Relaxed structures from a DFT study of Ti(NH2)CpCl3 adsorbed on N/Ti-terminated TiN(100)

They can include metastable forms and reference structures, such as a clean host or a free molecule. Learned potentials proposed many of the starting structures, and made any amorphous part.

A slab (C5Cl3H7N61Ti61, net moment 0.7 μB), relaxed in rev-vdW-DF2 with the first 60 atoms held:
137
Lattice="12.3329 0 0 -5.8037 10.882 0 0 0 25" pbc="T T F"
N 0.01 0 6
Ti 7.627 0.363 6
N 2.912 0.726 6
Ti 10.529 1.088 6
N 5.814 1.451 6
Ti 1.098 1.814 6
N 8.716 2.176 6
Ti 4 2.539 6
N -0.715 2.902 6
Ti 6.902 3.265 6
N 2.186 3.627 6
Ti 9.804 3.99 6
N 5.088 4.353 6
Ti 0.373 4.715 6
N 7.99 5.078 6
Ti 3.275 5.441 6
N -1.441 5.804 6
Ti 6.177 6.167 6
N 1.461 6.529 6
Ti -3.255 6.892 6
N 4.363 7.255 6
Ti -0.353 7.617 6
N 7.265 7.98 6
Ti 2.549 8.343 6
N -2.166 8.706 6
Ti 5.451 9.068 6
N 0.736 9.431 6
Ti -3.98 9.794 6
N 3.637 10.156 6
Ti -1.078 10.519 6
Ti 0.01 0 8.115
N 7.627 0.363 8.115
Ti 2.912 0.726 8.115
N 10.529 1.088 8.115
Ti 5.814 1.451 8.115
N 1.098 1.814 8.115
Ti 8.716 2.176 8.115
N 4 2.539 8.115
Ti -0.715 2.902 8.115
N 6.902 3.265 8.115
Ti 2.186 3.627 8.115
N 9.804 3.99 8.115
Ti 5.088 4.353 8.115
N 0.373 4.715 8.115
Ti 7.99 5.078 8.115
N 3.275 5.441 8.115
Ti -1.441 5.804 8.115
N 6.177 6.167 8.115
Ti 1.461 6.529 8.115
N -3.255 6.892 8.115
Ti 4.363 7.255 8.115
N -0.353 7.617 8.115
Ti 7.265 7.98 8.115
N 2.549 8.343 8.115
Ti -2.166 8.706 8.115
N 5.451 9.068 8.115
Ti 0.736 9.431 8.115
N -3.98 9.794 8.115
Ti 3.637 10.156 8.115
N -1.078 10.519 8.115
Ti 7.623 0.364 10.221
N 2.913 0.727 10.246
Ti 10.533 1.087 10.222
N 5.814 1.457 10.245
Ti 1.101 1.81 10.217
N 8.711 2.179 10.246
Ti 4.014 2.562 10.228
N -0.716 2.902 10.243
Ti 6.889 3.295 10.234
N 2.192 3.631 10.245
Ti 9.792 3.996 10.222
Ti 0.376 4.713 10.221
Ti 3.308 5.444 10.234
N -1.443 5.805 10.246
N 1.465 6.526 10.246
Ti -3.28 6.885 10.232
Ti -0.356 7.62 10.222
Ti 2.56 8.335 10.222
N -2.172 8.701 10.246
Ti 5.457 9.042 10.232
N 0.735 9.431 10.243
Ti -3.991 9.775 10.226
N 3.64 10.155 10.246
Ti -1.083 10.52 10.217
N -5.795 10.875 10.246
N 5.093 4.361 10.263
N 7.986 5.081 10.257
Ti 6.175 6.165 10.267
N 4.367 7.253 10.257
N 7.26 7.972 10.264
Ti 0.006 0.001 12.24
Ti 2.909 0.722 12.233
Ti 5.813 1.447 12.233
Ti 8.717 2.172 12.237
Ti -0.715 2.9 12.234
Ti 2.183 3.624 12.233
Ti -1.436 5.804 12.238
Ti 1.456 6.529 12.237
Ti -2.164 8.703 12.24
Ti 0.733 9.431 12.234
Ti 3.635 10.161 12.238
N 9.823 3.978 12.348
Ti 8.01 5.067 12.343
N -3.232 6.894 12.343
Ti 4.344 7.267 12.343
N 2.53 8.354 12.348
N 5.443 9.089 12.344
N 7.624 0.362 12.389
N 10.529 1.089 12.389
N 1.1 1.812 12.386
N 3.993 2.528 12.375
N 6.902 3.242 12.35
Ti 5.097 4.366 12.41
N 0.374 4.713 12.389
N 3.255 5.431 12.35
N 6.181 6.174 12.392
N -0.352 7.618 12.39
Ti 7.27 7.989 12.36
N -3.971 9.808 12.358
N -1.08 10.52 12.386
N 5.116 4.418 14.607
H 5.53 3.528 14.909
H 4.128 4.388 14.884
Cl 8.139 4.863 14.851
Cl 4.101 7.294 14.855
Cl 7.326 8.073 14.883
Ti 6.088 6.028 15.57
H 7.051 3.866 17.422
H 4.386 4.293 17.457
C 6.557 4.828 17.523
C 5.158 5.053 17.538
C 7.205 6.093 17.615
H 8.277 6.264 17.584
C 4.94 6.448 17.643
H 3.974 6.942 17.638
C 6.201 7.091 17.69
H 6.367 8.164 17.718

A slab (C5Cl3H7N61Ti61, net moment 0.7 μB), relaxed in rev-vdW-DF2 with the first 60 atoms held:
137
Lattice="12.3329 0 0 -5.8037 10.882 0 0 0 25" pbc="T T F"
N 0.01 0 6
Ti 7.627 0.363 6
N 2.912 0.726 6
Ti 10.529 1.088 6
N 5.814 1.451 6
Ti 1.098 1.814 6
N 8.716 2.176 6
Ti 4 2.539 6
N -0.715 2.902 6
Ti 6.902 3.265 6
N 2.186 3.627 6
Ti 9.804 3.99 6
N 5.088 4.353 6
Ti 0.373 4.715 6
N 7.99 5.078 6
Ti 3.275 5.441 6
N -1.441 5.804 6
Ti 6.177 6.167 6
N 1.461 6.529 6
Ti -3.255 6.892 6
N 4.363 7.255 6
Ti -0.353 7.617 6
N 7.265 7.98 6
Ti 2.549 8.343 6
N -2.166 8.706 6
Ti 5.451 9.068 6
N 0.736 9.431 6
Ti -3.98 9.794 6
N 3.637 10.156 6
Ti -1.078 10.519 6
Ti 0.01 0 8.115
N 7.627 0.363 8.115
Ti 2.912 0.726 8.115
N 10.529 1.088 8.115
Ti 5.814 1.451 8.115
N 1.098 1.814 8.115
Ti 8.716 2.176 8.115
N 4 2.539 8.115
Ti -0.715 2.902 8.115
N 6.902 3.265 8.115
Ti 2.186 3.627 8.115
N 9.804 3.99 8.115
Ti 5.088 4.353 8.115
N 0.373 4.715 8.115
Ti 7.99 5.078 8.115
N 3.275 5.441 8.115
Ti -1.441 5.804 8.115
N 6.177 6.167 8.115
Ti 1.461 6.529 8.115
N -3.255 6.892 8.115
Ti 4.363 7.255 8.115
N -0.353 7.617 8.115
Ti 7.265 7.98 8.115
N 2.549 8.343 8.115
Ti -2.166 8.706 8.115
N 5.451 9.068 8.115
Ti 0.736 9.431 8.115
N -3.98 9.794 8.115
Ti 3.637 10.156 8.115
N -1.078 10.519 8.115
Ti 7.62 0.361 10.221
N 2.912 0.721 10.248
Ti 10.523 1.092 10.222
N 5.811 1.45 10.248
Ti 1.104 1.817 10.218
N 8.712 2.178 10.244
Ti 4.003 2.541 10.221
N -0.716 2.904 10.244
Ti 6.909 3.279 10.225
N 2.193 3.632 10.245
Ti 9.794 3.999 10.224
Ti 0.376 4.715 10.226
Ti 3.289 5.454 10.23
Ti 6.191 6.186 10.239
Ti -3.274 6.903 10.239
Ti -0.368 7.625 10.231
Ti 2.559 8.332 10.237
Ti 5.45 9.041 10.227
Ti -3.969 9.768 10.228
N 3.636 10.153 10.248
Ti -1.089 10.499 10.234
N -5.794 10.878 10.238
N 5.095 4.358 10.251
N 7.99 5.084 10.254
N -1.444 5.806 10.252
N 1.46 6.53 10.252
N 4.365 7.251 10.272
N 7.263 7.986 10.25
N -2.168 8.698 10.273
N 0.735 9.427 10.252
Ti 0.003 0.023 12.217
Ti 2.919 0.723 12.238
Ti 5.814 1.451 12.238
Ti 8.717 2.178 12.238
Ti -0.714 2.905 12.235
Ti 2.189 3.625 12.239
Ti 1.466 6.529 12.248
Ti 0.727 9.428 12.249
Ti 3.629 10.152 12.238
Ti 5.093 4.354 12.251
Ti 7.989 5.088 12.34
Ti -1.44 5.802 12.251
N 6.189 6.162 12.319
N -3.263 6.881 12.316
N 5.424 9.092 12.321
N -3.968 9.826 12.321
N 7.623 0.363 12.387
N 10.528 1.09 12.39
N 1.1 1.815 12.389
N 4.003 2.539 12.386
N 6.896 3.249 12.352
N 9.817 3.979 12.353
N 0.375 4.713 12.39
N 3.27 5.429 12.366
Ti 4.382 7.231 12.368
N -0.342 7.608 12.366
Ti 7.254 8.018 12.357
N 2.545 8.343 12.397
Ti -2.175 8.673 12.378
N -1.076 10.52 12.393
N 7.081 8.698 14.524
H 6.127 9.062 14.595
H -4.569 9.456 14.607
Cl 8.032 4.941 14.872
Cl 4.903 6.785 14.973
Cl -2.416 8.06 14.953
Ti 7.45 7.123 15.679
H 5.796 8.821 17.498
H -3.864 9.272 17.46
C 6.579 8.076 17.609
C -4.356 8.312 17.59
H 5.415 6.168 17.748
H -2.624 6.892 17.683
C -3.698 7.052 17.716
C 7.643 6.051 17.835
C 6.377 6.672 17.752
H 7.823 4.981 17.898
